Relaxed structures from a DFT study of the reaction Hf-O-H* + Zr(NMe2)4 → Hf-O-Zr(NMe2)3* + HNMe2 (next cycle's ligand exchange; following O-H* + HfCl4 → O-HfCl3* + HCl and then O-HfCl3* + H2O → O-HfCl2(OH)* + HCl and then O-HfCl2(OH)* + H2O → O-HfCl(OH)2* + HCl and then O-HfCl(OH)2* + H2O → O-Hf(OH)3* + HCl; the grafted Hf is bonded to one O and one OH of the surface) on α-cristobalite SiO2(101) with 4.9 single silanols per nm²

They can include metastable forms and reference structures, such as a clean host or a free molecule. Learned potentials proposed many of the starting structures, and made any amorphous part.

A slab (H18HfO67Si32), relaxed in r2SCAN+rVV10 with the first 40 atoms held:
118
Lattice="12.8567 0 0 -2.0524 12.6918 0 0 0 32.5" pbc="T T F"
H 7.08 2.814 6
H 3.353 5.987 6
H -0.375 9.16 6
H 8.755 12.333 6
H 1.73 0.184 6.474
H 10.859 3.357 6.474
H 7.132 6.53 6.474
H 3.405 9.703 6.474
O 5.86 1.102 7.332
O 2.133 4.275 7.332
O 11.262 7.448 7.332
O 7.535 10.621 7.332
Si 6.589 2.542 7.355
Si 2.862 5.715 7.355
Si -0.866 8.888 7.355
Si 8.264 12.061 7.355
Si 2.254 0.294 7.843
O 9.266 0.518 7.774
Si 11.383 3.467 7.843
O 5.539 3.691 7.774
Si 7.656 6.64 7.843
O 1.812 6.864 7.774
Si 3.929 9.813 7.843
O 10.942 10.037 7.774
O 0 2.816 7.898
O 9.129 5.989 7.898
O 5.402 9.162 7.898
O 1.675 12.335 7.898
Si 5.232 0.017 8.345
O 2.383 1.84 8.29
Si 1.505 3.19 8.345
O 11.512 5.013 8.29
Si 10.634 6.363 8.345
O 7.785 8.186 8.29
Si 6.907 9.536 8.345
O 4.058 11.358 8.29
O 7.806 2.577 8.414
O 4.078 5.75 8.414
O 0.351 8.923 8.414
O 9.48 12.096 8.414
Si 9.108 1.721 8.849
Si 1.648 8.062 8.849
Si 10.78 11.238 8.85
O 10.408 2.677 8.864
Si 5.376 4.892 8.853
O 6.679 5.847 8.863
O 2.951 9.02 8.864
O -0.774 12.193 8.864
O 5.244 0.662 9.827
O 1.544 3.839 9.82
O 10.639 7.009 9.825
O 6.923 10.158 9.835
O 8.945 1.136 10.349
O 5.184 4.316 10.349
O 1.445 7.457 10.331
O 10.581 10.662 10.343
O 0.107 2.172 11.232
Si 4.583 0.427 11.277
Si 0.885 3.593 11.266
O 9.203 5.379 11.285
Si 9.998 6.789 11.288
O 5.473 8.525 11.311
Si 6.294 9.915 11.296
O 1.77 11.693 11.264
O -0.14 4.792 11.602
O 8.998 8.006 11.643
O 5.289 11.144 11.641
O 3.584 1.631 11.652
Si 9.46 1.384 11.865
Si 5.689 4.524 11.875
Si 1.954 7.659 11.853
Si -1.75 10.87 11.861
O 10.918 0.754 12.133
O 7.154 3.88 12.081
O 3.42 7.024 12.066
O -0.289 10.215 12.05
O 9.563 2.948 12.218
O 2.099 9.23 12.199
O -1.6 12.438 12.222
O 5.822 6.087 12.251
Si 1.249 10.597 12.347
O 5.779 0.448 12.38
Si 12.473 1.118 12.366
O 2.038 3.61 12.397
Si 8.683 4.298 12.378
O 11.183 6.79 12.387
Si 4.947 7.436 12.404
O 7.454 9.957 12.417
Si 5.076 12.334 12.699
O 8.396 0.616 12.829
Si 3.364 2.771 12.795
O 4.65 3.752 12.845
Si -0.366 5.915 12.75
O 0.912 6.906 12.834
Si 8.801 9.13 12.801
O 10.062 10.137 12.846
O -0.149 1.779 13.837
O 1.506 11.189 13.819
O 8.803 4.895 13.879
O 5.2 7.997 13.895
H 0.757 1.742 14.175
O 3.028 2.123 14.236
H 9.684 5.114 14.205
O -0.698 5.201 14.173
O 4.757 11.663 14.192
H -0.358 4.31 14.311
O 8.657 8.49 14.277
H 7.877 7.952 14.442
H 4.605 8.598 14.394
H 5.295 10.904 14.46
H 3.721 1.625 14.722
Hf 2.709 11.386 15.33
O 4.983 0.659 15.514
O 3.851 9.723 15.534
H 5.75 1.231 15.554
H 3.608 9.121 16.244
O 1.638 11.018 16.87
H 1.047 11.315 17.556

A slab (C8H42HfN4O67Si32Zr), relaxed in r2SCAN+rVV10 with the first 40 atoms held:
155
Lattice="12.8567 0 0 -2.0524 12.6918 0 0 0 32.5" pbc="T T F"
H 7.08 2.814 6
H 3.353 5.987 6
H -0.375 9.16 6
H 8.755 12.333 6
H 1.73 0.184 6.474
H 10.859 3.357 6.474
H 7.132 6.53 6.474
H 3.405 9.703 6.474
O 5.86 1.102 7.332
O 2.133 4.275 7.332
O 11.262 7.448 7.332
O 7.535 10.621 7.332
Si 6.589 2.542 7.355
Si 2.862 5.715 7.355
Si -0.866 8.888 7.355
Si 8.264 12.061 7.355
Si 2.254 0.294 7.843
O 9.266 0.518 7.774
Si 11.383 3.467 7.843
O 5.539 3.691 7.774
Si 7.656 6.64 7.843
O 1.812 6.864 7.774
Si 3.929 9.813 7.843
O 10.942 10.037 7.774
O 0 2.816 7.898
O 9.129 5.989 7.898
O 5.402 9.162 7.898
O 1.675 12.335 7.898
Si 5.232 0.017 8.345
O 2.383 1.84 8.29
Si 1.505 3.19 8.345
O 11.512 5.013 8.29
Si 10.634 6.363 8.345
O 7.785 8.186 8.29
Si 6.907 9.536 8.345
O 4.058 11.358 8.29
O 7.806 2.577 8.414
O 4.078 5.75 8.414
O 0.351 8.923 8.414
O 9.48 12.096 8.414
Si 1.646 8.064 8.843
Si 10.779 11.239 8.85
Si 9.106 1.719 8.855
O 10.408 2.674 8.865
Si 5.377 4.894 8.858
O 6.683 5.845 8.863
O 2.953 9.015 8.868
O -0.774 12.193 8.864
O 5.248 0.66 9.827
O 1.547 3.826 9.824
O 10.643 6.995 9.831
O 6.962 10.161 9.831
O 1.402 7.462 10.32
O 10.574 10.664 10.343
O 8.927 1.143 10.359
O 5.18 4.358 10.37
O 0.087 2.147 11.217
O 5.543 8.439 11.21
O 1.764 11.655 11.202
Si 4.584 0.387 11.271
Si 0.88 3.559 11.262
O 9.243 5.314 11.278
Si 10.011 6.741 11.291
Si 6.317 9.857 11.273
O -0.142 4.762 11.594
O 5.275 11.054 11.608
O 3.59 1.588 11.668
O 8.992 7.937 11.661
Si 1.924 7.649 11.833
Si 9.415 1.336 11.893
Si 5.659 4.541 11.91
Si 11.087 10.866 11.865
O 3.403 7.033 11.996
O 10.891 0.741 12.142
O 7.134 3.919 12.11
O -0.307 10.223 12.06
O 2.043 9.21 12.234
O -1.631 12.429 12.245
O 9.491 2.891 12.305
Si 1.234 10.618 12.34
O 5.775 0.362 12.378
Si 12.445 1.112 12.367
O 2.026 3.563 12.399
Si 8.674 4.283 12.399
O 5.766 6.09 12.361
O 11.194 6.757 12.394
Si 4.918 7.467 12.359
O 7.45 9.887 12.423
Si 5.051 12.217 12.695
O 8.373 0.504 12.83
Si 3.355 2.73 12.806
O 4.628 3.728 12.85
Si -0.358 5.875 12.75
O 0.923 6.866 12.837
Si 8.807 9.076 12.806
O 10.044 10.113 12.837
O -0.173 1.801 13.826
O 5.051 8.262 13.761
O 1.523 11.268 13.774
O 8.824 4.948 13.874
O 4.73 11.438 14.143
H 0.733 1.753 14.167
O 3.013 2.09 14.246
O -0.683 5.143 14.167
H 9.722 5.061 14.211
H 5.187 10.582 14.218
H -0.37 4.238 14.276
O 8.713 8.436 14.287
H 4.241 8.489 14.293
H 8.201 7.63 14.394
H 2.279 8.908 14.421
H 3.699 1.56 14.716
H -0.799 7.779 15.03
O 2.955 9.23 15.029
H -0.088 9.391 15.054
H 4.274 6.073 15.321
H 2.534 6.425 15.39
Hf 2.732 11.348 15.363
O 4.949 0.634 15.512
C -0.447 8.579 15.695
H 5.541 1.296 15.869
C 3.399 6.13 15.99
H 5.349 9.235 16.032
H -1.342 8.941 16.23
H 3.213 5.109 16.359
H 6.056 10.796 16.522
H -0.013 6.086 16.607
N 0.585 8.121 16.59
H 0.419 10.804 16.625
O 1.368 10.871 16.746
C 5.341 10.008 16.801
N 3.994 10.548 16.999
N 3.616 7.059 17.083
H 5.675 6.613 17.3
C 0.186 6.915 17.299
Zr 2.429 8.749 17.278
H 5.724 9.548 17.722
H 4.701 12.375 17.838
C 4.741 6.646 17.886
H -0.721 7.077 17.902
H 0.977 6.59 17.987
C 4.038 11.535 18.089
H 4.592 5.64 18.309
H 3.04 11.924 18.296
H 4.902 7.328 18.724
H 4.42 11.089 19.014
H 0.116 9.218 19.117
N 2.197 9.014 19.319
H 4.214 8.942 19.908
C 0.889 9.27 19.888
C 3.216 9.061 20.339
H 0.836 10.268 20.351
H 0.634 8.536 20.668
H 3.208 10.018 20.886
H 3.085 8.263 21.086

A slab (C8H42HfN4O67Si32Zr), relaxed in r2SCAN+rVV10 with the first 40 atoms held:
155
Lattice="12.8567 0 0 -2.0524 12.6918 0 0 0 32.5" pbc="T T F"
H 7.08 2.814 6
H 3.353 5.987 6
H -0.375 9.16 6
H 8.755 12.333 6
H 1.73 0.184 6.474
H 10.859 3.357 6.474
H 7.132 6.53 6.474
H 3.405 9.703 6.474
O 5.86 1.102 7.332
O 2.133 4.275 7.332
O 11.262 7.448 7.332
O 7.535 10.621 7.332
Si 6.589 2.542 7.355
Si 2.862 5.715 7.355
Si -0.866 8.888 7.355
Si 8.264 12.061 7.355
Si 2.254 0.294 7.843
O 9.266 0.518 7.774
Si 11.383 3.467 7.843
O 5.539 3.691 7.774
Si 7.656 6.64 7.843
O 1.812 6.864 7.774
Si 3.929 9.813 7.843
O 10.942 10.037 7.774
O 0 2.816 7.898
O 9.129 5.989 7.898
O 5.402 9.162 7.898
O 1.675 12.335 7.898
Si 5.232 0.017 8.345
O 2.383 1.84 8.29
Si 1.505 3.19 8.345
O 11.512 5.013 8.29
Si 10.634 6.363 8.345
O 7.785 8.186 8.29
Si 6.907 9.536 8.345
O 4.058 11.358 8.29
O 7.806 2.577 8.414
O 4.078 5.75 8.414
O 0.351 8.923 8.414
O 9.48 12.096 8.414
Si 1.644 8.063 8.843
Si 10.78 11.238 8.85
Si 9.106 1.718 8.856
O 10.408 2.674 8.865
Si 5.378 4.896 8.859
O 6.684 5.845 8.862
O 2.953 9.014 8.868
O -0.775 12.194 8.863
O 5.247 0.654 9.83
O 1.543 3.825 9.825
O 10.643 6.997 9.829
O 6.972 10.167 9.827
O 1.388 7.46 10.317
O 10.584 10.659 10.342
O 8.924 1.144 10.361
O 5.184 4.374 10.377
O 0.084 2.147 11.223
O 5.547 8.437 11.183
O 1.751 11.66 11.219
Si 4.582 0.386 11.275
Si 0.878 3.559 11.265
O 9.257 5.305 11.278
Si 10.013 6.739 11.29
Si 6.318 9.857 11.263
O -0.143 4.764 11.602
O 5.271 11.051 11.592
O 3.598 1.597 11.665
O 8.984 7.927 11.66
Si 1.92 7.648 11.827
Si 9.408 1.33 11.897
Si 5.657 4.56 11.919
Si 11.088 10.861 11.868
O 3.398 7.024 11.969
O 10.886 0.739 12.143
O 7.133 3.945 12.126
O -0.307 10.218 12.082
O 2.053 9.207 12.222
O -1.635 12.426 12.244
O 9.476 2.883 12.318
Si 4.903 7.484 12.335
O 5.774 0.355 12.381
Si 12.441 1.108 12.369
O 2.025 3.563 12.401
Si 8.679 4.286 12.405
O 5.756 6.11 12.381
O 11.197 6.768 12.39
O 7.443 9.881 12.421
Si 1.238 10.607 12.352
Si 5.047 12.202 12.69
O 8.37 0.488 12.831
Si 3.358 2.735 12.805
Si -0.361 5.882 12.753
O 0.925 6.868 12.839
Si 8.801 9.069 12.803
O 10.034 10.11 12.831
O 4.625 3.741 12.852
O 4.998 8.335 13.711
O -0.177 1.789 13.831
O 1.544 11.233 13.792
O 8.851 4.961 13.875
O 4.725 11.395 14.124
H 0.728 1.742 14.17
O 3.023 2.088 14.243
H 9.754 5.048 14.206
O -0.705 5.161 14.17
H 5.161 10.524 14.16
H -0.356 4.273 14.312
O 8.698 8.426 14.282
H 4.194 8.524 14.263
H 8.284 7.563 14.365
H 3.716 1.561 14.705
H 2.233 8.799 14.657
H -0.655 7.754 15.165
O 2.954 9.179 15.173
H -0.032 9.402 15.239
Hf 2.752 11.35 15.374
O 4.974 0.634 15.487
H 5.524 1.282 15.926
H 4.533 7.176 15.881
C -0.391 8.57 15.853
H 5.353 9.298 16.082
H -1.337 8.885 16.326
H 6.078 10.851 16.541
H 4.227 5.588 16.586
H 0.429 10.894 16.697
H 0.065 6.1 16.761
C 4.528 6.622 16.818
N 0.596 8.153 16.821
C 5.357 10.078 16.844
O 1.384 10.946 16.771
N 4.019 10.641 17.04
H 5.568 6.579 17.183
C 0.177 6.926 17.477
Zr 2.431 8.889 17.461
N 3.641 7.226 17.791
H 5.736 9.622 17.768
H 4.75 12.491 17.807
H -0.791 7.056 17.987
C 4.087 11.662 18.095
H 0.905 6.618 18.233
H 3.094 12.062 18.308
H 3.287 5.388 18.777
C 3.617 6.416 18.994
H 4.485 11.244 19.027
H -0.084 9.495 19.17
N 1.983 9.3 19.436
H 4.616 6.339 19.452
H 2.937 6.838 19.734
C 0.673 9.647 19.942
H 3.979 9.159 20.078
H 0.625 10.698 20.268
C 2.992 9.437 20.462
H 0.4 9.029 20.811
H 3.056 10.466 20.849
H 2.782 8.784 21.324

A slab (C8H42HfN4O67Si32Zr), relaxed in r2SCAN+rVV10 with the first 40 atoms held:
155
Lattice="12.8567 0 0 -2.0524 12.6918 0 0 0 32.5" pbc="T T F"
H 7.08 2.814 6
H 3.353 5.987 6
H -0.375 9.16 6
H 8.755 12.333 6
H 1.73 0.184 6.474
H 10.859 3.357 6.474
H 7.132 6.53 6.474
H 3.405 9.703 6.474
O 5.86 1.102 7.332
O 2.133 4.275 7.332
O 11.262 7.448 7.332
O 7.535 10.621 7.332
Si 6.589 2.542 7.355
Si 2.862 5.715 7.355
Si -0.866 8.888 7.355
Si 8.264 12.061 7.355
Si 2.254 0.294 7.843
O 9.266 0.518 7.774
Si 11.383 3.467 7.843
O 5.539 3.691 7.774
Si 7.656 6.64 7.843
O 1.812 6.864 7.774
Si 3.929 9.813 7.843
O 10.942 10.037 7.774
O 0 2.816 7.898
O 9.129 5.989 7.898
O 5.402 9.162 7.898
O 1.675 12.335 7.898
Si 5.232 0.017 8.345
O 2.383 1.84 8.29
Si 1.505 3.19 8.345
O 11.512 5.013 8.29
Si 10.634 6.363 8.345
O 7.785 8.186 8.29
Si 6.907 9.536 8.345
O 4.058 11.358 8.29
O 7.806 2.577 8.414
O 4.078 5.75 8.414
O 0.351 8.923 8.414
O 9.48 12.096 8.414
Si 1.647 8.064 8.844
Si 9.107 1.719 8.853
O 10.408 2.675 8.865
Si 5.376 4.893 8.857
O 6.682 5.845 8.863
O 2.952 9.017 8.867
Si 10.78 11.239 8.85
O -0.774 12.193 8.863
O 5.247 0.66 9.828
O 1.548 3.832 9.821
O 10.64 6.993 9.833
O 6.956 10.166 9.829
O 1.413 7.463 10.323
O 10.58 10.665 10.345
O 8.932 1.141 10.356
O 5.177 4.343 10.362
O 0.089 2.157 11.216
O 5.533 8.455 11.216
O 1.764 11.663 11.217
Si 4.582 0.396 11.273
Si 0.881 3.57 11.259
O 9.23 5.335 11.298
Si 10.009 6.756 11.297
Si 6.308 9.871 11.272
O -0.142 4.774 11.59
O 5.271 11.073 11.61
O 3.587 1.598 11.664
O 9.002 7.964 11.66
Si 1.933 7.653 11.838
Si 9.425 1.347 11.886
Si 5.665 4.53 11.897
Si 11.093 10.874 11.867
O 3.411 7.039 12.016
O 10.897 0.746 12.14
O 7.135 3.898 12.096
O -0.303 10.228 12.073
O 2.049 9.215 12.235
O -1.623 12.439 12.239
O 9.507 2.904 12.285
O 5.784 6.085 12.324
O 5.774 0.382 12.38
Si 12.451 1.12 12.365
O 2.027 3.577 12.395
Si 8.668 4.283 12.401
O 11.196 6.767 12.397
Si 4.935 7.459 12.359
O 7.445 9.907 12.419
Si 1.238 10.621 12.352
Si 5.055 12.242 12.691
O 8.379 0.524 12.826
Si 3.353 2.74 12.803
O 4.63 3.734 12.848
Si -0.356 5.883 12.751
O 0.925 6.873 12.838
Si 8.804 9.101 12.806
O 10.046 10.13 12.842
O -0.167 1.808 13.824
O 5.111 8.21 13.78
O 1.532 11.26 13.791
O 8.79 4.917 13.89
H 0.74 1.764 14.163
O 3.005 2.097 14.24
O -0.672 5.148 14.167
H 9.678 5.091 14.225
O 4.74 11.485 14.151
H -0.378 4.235 14.266
H 4.31 8.485 14.303
O 8.696 8.471 14.29
H 5.256 10.674 14.282
H 8.012 7.813 14.445
H 2.345 8.904 14.411
H 3.684 1.56 14.712
O 3.019 9.238 15.015
H -0.714 7.677 15.148
H 4.375 6.033 15.246
H -0.049 9.31 15.15
H 2.641 6.398 15.369
Hf 2.751 11.346 15.369
O 4.917 0.635 15.529
C -0.361 8.487 15.801
H 5.484 1.303 15.915
C 3.526 6.11 15.944
H 5.446 9.289 15.987
H 3.346 5.098 16.341
H -1.243 8.822 16.374
H 6.122 10.869 16.47
H 0.199 5.996 16.65
N 0.718 8.052 16.652
H 0.485 10.732 16.694
C 5.429 10.063 16.755
O 1.437 10.817 16.78
N 3.79 7.059 17.009
N 4.072 10.567 16.974
H 5.862 6.643 17.113
Zr 2.57 8.72 17.271
C 0.392 6.819 17.35
H 5.837 9.612 17.67
C 4.963 6.671 17.752
H 4.737 12.42 17.794
H 1.22 6.512 18.002
H -0.496 6.934 17.99
C 4.109 11.557 18.062
H 4.854 5.667 18.193
H 3.104 11.911 18.294
H 5.163 7.363 18.573
H 4.529 11.127 18.977
N 2.421 8.945 19.326
H 0.325 9.044 19.252
H 4.472 8.96 19.791
C 1.139 9.111 19.978
C 3.497 9.012 20.284
H 1.062 10.089 20.48
H 0.97 8.34 20.745
H 3.473 9.948 20.865
H 3.453 8.183 21.008

A slab (C8H42HfN4O67Si32Zr), relaxed in r2SCAN+rVV10 with the first 40 atoms held:
155
Lattice="12.8567 0 0 -2.0524 12.6918 0 0 0 32.5" pbc="T T F"
H 7.08 2.814 6
H 3.353 5.987 6
H -0.375 9.16 6
H 8.755 12.333 6
H 1.73 0.184 6.474
H 10.859 3.357 6.474
H 7.132 6.53 6.474
H 3.405 9.703 6.474
O 5.86 1.102 7.332
O 2.133 4.275 7.332
O 11.262 7.448 7.332
O 7.535 10.621 7.332
Si 6.589 2.542 7.355
Si 2.862 5.715 7.355
Si -0.866 8.888 7.355
Si 8.264 12.061 7.355
Si 2.254 0.294 7.843
O 9.266 0.518 7.774
Si 11.383 3.467 7.843
O 5.539 3.691 7.774
Si 7.656 6.64 7.843
O 1.812 6.864 7.774
Si 3.929 9.813 7.843
O 10.942 10.037 7.774
O 0 2.816 7.898
O 9.129 5.989 7.898
O 5.402 9.162 7.898
O 1.675 12.335 7.898
Si 5.232 0.017 8.345
O 2.383 1.84 8.29
Si 1.505 3.19 8.345
O 11.512 5.013 8.29
Si 10.634 6.363 8.345
O 7.785 8.186 8.29
Si 6.907 9.536 8.345
O 4.058 11.358 8.29
O 7.806 2.577 8.414
O 4.078 5.75 8.414
O 0.351 8.923 8.414
O 9.48 12.096 8.414
Si 1.65 8.067 8.849
Si 9.106 1.717 8.857
O 10.407 2.674 8.866
Si 5.376 4.893 8.85
O 6.682 5.845 8.865
O 2.955 9.018 8.865
Si 10.779 11.238 8.85
O -0.774 12.193 8.864
O 5.236 0.679 9.817
O 1.544 3.828 9.823
O 10.64 6.983 9.838
O 6.957 10.176 9.821
O 5.167 4.322 10.345
O 1.444 7.5 10.349
O 10.577 10.662 10.344
O 8.929 1.138 10.361
O 0.1 2.136 11.219
O 5.569 8.45 11.225
O 1.831 11.624 11.197
Si 4.597 0.385 11.268
Si 0.887 3.551 11.264
O 9.264 5.311 11.323
Si 10.028 6.741 11.312
Si 6.327 9.877 11.268
O -0.138 4.75 11.609
O 5.267 11.056 11.607
O 3.564 1.547 11.688
O 9.011 7.938 11.686
Si 9.424 1.32 11.895
Si 5.677 4.49 11.871
Si 1.967 7.66 11.868
Si -1.74 10.854 11.859
O 7.149 3.858 12.048
O 3.449 7.052 12.047
O -0.269 10.221 12.025
O 10.902 0.72 12.13
O 5.812 0.422 12.345
O 9.513 2.874 12.31
O 5.796 6.04 12.31
O 2.075 9.212 12.329
O -1.616 12.417 12.25
Si 12.453 1.096 12.363
O 2.04 3.559 12.393
Si 8.671 4.252 12.4
O 11.224 6.76 12.404
Si 4.991 7.443 12.365
O 7.488 9.936 12.385
Si 1.26 10.631 12.358
Si 5.047 12.22 12.696
O 8.386 0.49 12.842
Si 3.358 2.712 12.807
O 4.655 3.684 12.829
Si -0.331 5.872 12.761
O 0.958 6.851 12.842
Si 8.817 9.102 12.804
O 10.095 10.085 12.846
O -0.175 1.788 13.825
O 5.22 8.209 13.766
O 1.496 11.34 13.765
O 8.729 4.875 13.898
H 4.885 10.507 14.11
O 4.666 11.456 14.122
H 0.725 1.735 14.176
H 9.593 5.126 14.242
O -0.624 5.153 14.191
O 3.028 2.127 14.272
H -0.392 4.219 14.263
O 8.64 8.498 14.296
H 2.702 9.082 14.251
H 7.825 8.008 14.446
H 4.917 7.797 14.673
H 3.739 1.649 14.761
H 4.573 5.393 14.803
O 2.978 9.461 15.094
H 5.844 1.271 15.219
H 3.001 6.01 15.331
Hf 2.583 11.501 15.441
O 5.071 0.759 15.458
C 4.031 5.834 15.65
H 6.599 6.388 15.591
H -0.171 7.374 15.62
H 0.469 9.025 15.599
H 5.527 9.863 16.046
N 4.664 7.087 16.079
C 0.248 8.174 16.243
C 6.055 6.839 16.435
H 4.019 5.086 16.453
H 0.171 11.252 16.613
H 6.563 7.769 16.705
O 1.103 11.452 16.69
H 5.85 11.467 16.686
N 1.442 7.722 16.928
C 5.331 10.525 16.9
H 0.887 5.683 16.964
H -0.536 8.475 16.954
Zr 3.333 8.479 17.011
N 3.892 10.708 17.114
H 6.149 6.144 17.28
C 1.199 6.483 17.649
H 5.807 10.085 17.788
H 2.102 6.152 18.169
H 4.079 12.462 18.303
H 0.408 6.603 18.403
C 3.691 11.437 18.373
H 2.628 11.493 18.604
H 5.805 7.894 18.954
N 3.728 8.227 19.04
H 4.205 10.934 19.2
H 1.718 8.58 19.554
C 5.01 8.051 19.685
C 2.688 8.426 20.032
H 5.287 8.923 20.301
H 5.005 7.179 20.357
H 2.601 7.555 20.7
H 2.891 9.301 20.668

A slab (C6H35HfN3O67Si32Zr), relaxed in r2SCAN+rVV10 with the first 40 atoms held:
145
Lattice="12.8567 0 0 -2.0524 12.6918 0 0 0 32.5" pbc="T T F"
H 7.08 2.814 6
H 3.353 5.987 6
H -0.375 9.16 6
H 8.755 12.333 6
H 1.73 0.184 6.474
H 10.859 3.357 6.474
H 7.132 6.53 6.474
H 3.405 9.703 6.474
O 5.86 1.102 7.332
O 2.133 4.275 7.332
O 11.262 7.448 7.332
O 7.535 10.621 7.332
Si 6.589 2.542 7.355
Si 2.862 5.715 7.355
Si -0.866 8.888 7.355
Si 8.264 12.061 7.355
Si 2.254 0.294 7.843
O 9.266 0.518 7.774
Si 11.383 3.467 7.843
O 5.539 3.691 7.774
Si 7.656 6.64 7.843
O 1.812 6.864 7.774
Si 3.929 9.813 7.843
O 10.942 10.037 7.774
O 0 2.816 7.898
O 9.129 5.989 7.898
O 5.402 9.162 7.898
O 1.675 12.335 7.898
Si 5.232 0.017 8.345
O 2.383 1.84 8.29
Si 1.505 3.19 8.345
O 11.512 5.013 8.29
Si 10.634 6.363 8.345
O 7.785 8.186 8.29
Si 6.907 9.536 8.345
O 4.058 11.358 8.29
O 7.806 2.577 8.414
O 4.078 5.75 8.414
O 0.351 8.923 8.414
O 9.48 12.096 8.414
Si 9.107 1.72 8.85
Si 1.648 8.062 8.85
Si 10.777 11.238 8.848
O 10.408 2.675 8.865
Si 5.377 4.895 8.857
O 6.683 5.846 8.863
O 2.951 9.019 8.866
O -0.774 12.19 8.865
O 5.256 0.659 9.828
O 1.55 3.82 9.828
O 10.635 7.002 9.828
O 6.946 10.167 9.828
O 8.934 1.133 10.348
O 1.432 7.461 10.332
O 10.554 10.663 10.338
O 5.183 4.353 10.367
O 0.098 2.142 11.226
O 5.531 8.454 11.227
O 1.762 11.659 11.199
Si 4.583 0.39 11.267
Si 0.889 3.556 11.271
O 9.233 5.336 11.286
Si 10.005 6.759 11.292
Si 6.307 9.87 11.274
O -0.13 4.76 11.608
O 5.27 11.074 11.618
O 3.587 1.588 11.659
O 8.991 7.958 11.667
Si 9.435 1.349 11.873
Si 5.676 4.536 11.902
Si 1.943 7.651 11.856
Si 11.084 10.853 11.854
O 3.417 7.034 12.048
O -0.31 10.194 12.01
O 10.9 0.73 12.129
O 7.146 3.903 12.096
O 2.072 9.221 12.219
O -1.619 12.414 12.239
O 9.525 2.906 12.259
O 5.783 6.086 12.349
Si 1.222 10.592 12.301
O 5.762 0.368 12.39
Si 12.454 1.097 12.365
O 2.033 3.547 12.412
Si 8.683 4.282 12.394
O 11.197 6.771 12.382
Si 4.937 7.466 12.384
O 7.454 9.921 12.408
Si 5.066 12.253 12.689
O 8.378 0.546 12.816
Si 3.372 2.725 12.805
O 4.646 3.719 12.843
Si -0.36 5.887 12.751
O 0.919 6.875 12.838
Si 8.796 9.097 12.811
O 10.058 10.103 12.846
O -0.177 1.771 13.832
O 5.154 8.242 13.782
O 1.455 11.248 13.753
O 8.819 4.901 13.885
H 0.724 1.725 14.181
O 3.059 2.067 14.247
H 9.708 5.09 14.21
O -0.716 5.163 14.165
O 4.758 11.524 14.161
H -0.385 4.267 14.298
O 8.659 8.478 14.297
H 5.169 10.652 14.285
H 4.446 8.539 14.407
H 7.89 7.928 14.473
H 2.985 5.168 14.574
H 3.753 1.583 14.74
H 0.041 9.111 14.863
H -1.034 7.715 15.008
Hf 2.719 11.303 15.225
H 5.142 6.017 15.434
O 3.545 9.552 15.447
H 1.51 5.549 15.48
C 2.582 5.376 15.577
C -0.48 8.47 15.581
O 4.976 0.54 15.662
H 5.595 1.146 16.07
H -1.236 9.089 16.091
H 2.741 4.464 16.176
N 3.219 6.526 16.176
C 4.636 6.289 16.374
N 0.447 7.866 16.512
Zr 2.43 8.351 16.736
H -0.676 6.107 16.832
H 5.136 7.18 16.768
O 1.635 10.639 16.775
H 4.811 5.468 17.088
H 0.818 10.924 17.186
C -0.206 6.926 17.396
H -0.991 7.405 18
H 0.517 6.481 18.087
N 3.055 8.36 18.702
H 3.456 10.425 18.719
H 2.865 6.296 19.007
C 3.534 9.55 19.371
C 3.171 7.194 19.549
H 4.587 9.451 19.678
H 4.207 7.042 19.889
H 2.952 9.771 20.28
H 2.545 7.279 20.45
